Relaxed surfaces of S9Al5Ag3 (P1)

Miller indices refer to the conventional cell with roughly a = 11.7 Å, b = 6.3 Å, c = 11.3 Å, alpha = 90.0°, beta = 119.0°, gamma = 90.0°. A slab's termination, or an adsorbate's site, needn't be the most stable one. Unless it was free, the lattice is the bulk crystal's, which may come from another functional.

A (100) slab (12 Ag, 20 Al and 36 S atoms), relaxed in r2SCAN with the first 34 atoms held:
68
Lattice="6.3017 0 0 0.0596 11.3228 0 0 0 32.8575" pbc="T T F"
Al 0.112 0.064 11.751
S 2.332 0.268 11.886
Ag 0.235 3.577 11.993
S 2.731 3.783 12.152
S 2.769 7.524 12.164
Ag 0.25 7.561 12.315
S 5.529 11.131 13.769
Al 3.294 11.312 13.896
Al 3.383 3.736 14.238
Al 3.428 7.758 14.281
S 5.625 3.869 14.46
S 5.639 7.675 14.666
S 2.478 9.569 15.125
S 2.692 1.83 15.195
Ag 0.172 1.465 15.297
S 2.453 5.717 15.409
Al 6.308 5.732 15.41
Ag 3.458 9.664 17.448
Ag 3.425 1.451 17.572
Al 3.171 5.72 17.685
S 5.615 5.664 17.669
S 5.921 1.801 17.803
S 5.968 9.533 17.771
S 2.504 3.795 18.52
S 2.516 7.516 18.703
Al 0.269 3.703 18.793
Al 0.288 7.706 18.887
Al 0.235 11.285 19.052
S 2.478 11.276 19.295
S 5.589 7.436 20.829
S 5.907 3.828 20.891
Ag 3.376 3.979 20.948
S 5.605 0.053 21.104
Al 3.437 11.31 21.333
S 6.114 3.9 7.449
S 6.153 7.616 7.457
S 5.562 0.074 7.562
Ag 3.778 4.009 8.022
Ag 3.823 7.71 8.162
S 2.597 9.846 8.284
Al 0.261 1.944 8.524
S 2.461 2.001 8.538
Al 0.378 9.547 8.52
Al 0.231 5.749 8.711
Al 3.782 0.321 9.042
S 2.474 5.833 9.065
S 5.414 1.693 10.497
S 5.964 9.467 10.657
S 5.637 5.671 10.791
Ag 3.441 9.57 10.76
Al 3.402 5.635 11.1
Al 0.202 5.743 22.022
S 2.416 5.949 22.141
S 2.773 1.896 22.34
Ag 0.302 9.238 22.339
S 2.818 9.429 22.324
Ag 0.266 1.923 22.615
S 5.524 5.505 24
Al 3.266 5.697 24.23
Al 3.347 2.108 24.537
Al 3.36 9.483 24.477
S 5.623 9.615 24.777
Al 0.283 0.213 24.863
S 5.588 2.13 24.931
Ag 0.529 7.36 24.883
S 2.506 3.932 25.391
S 2.428 0.11 25.499
S 2.87 7.578 25.54
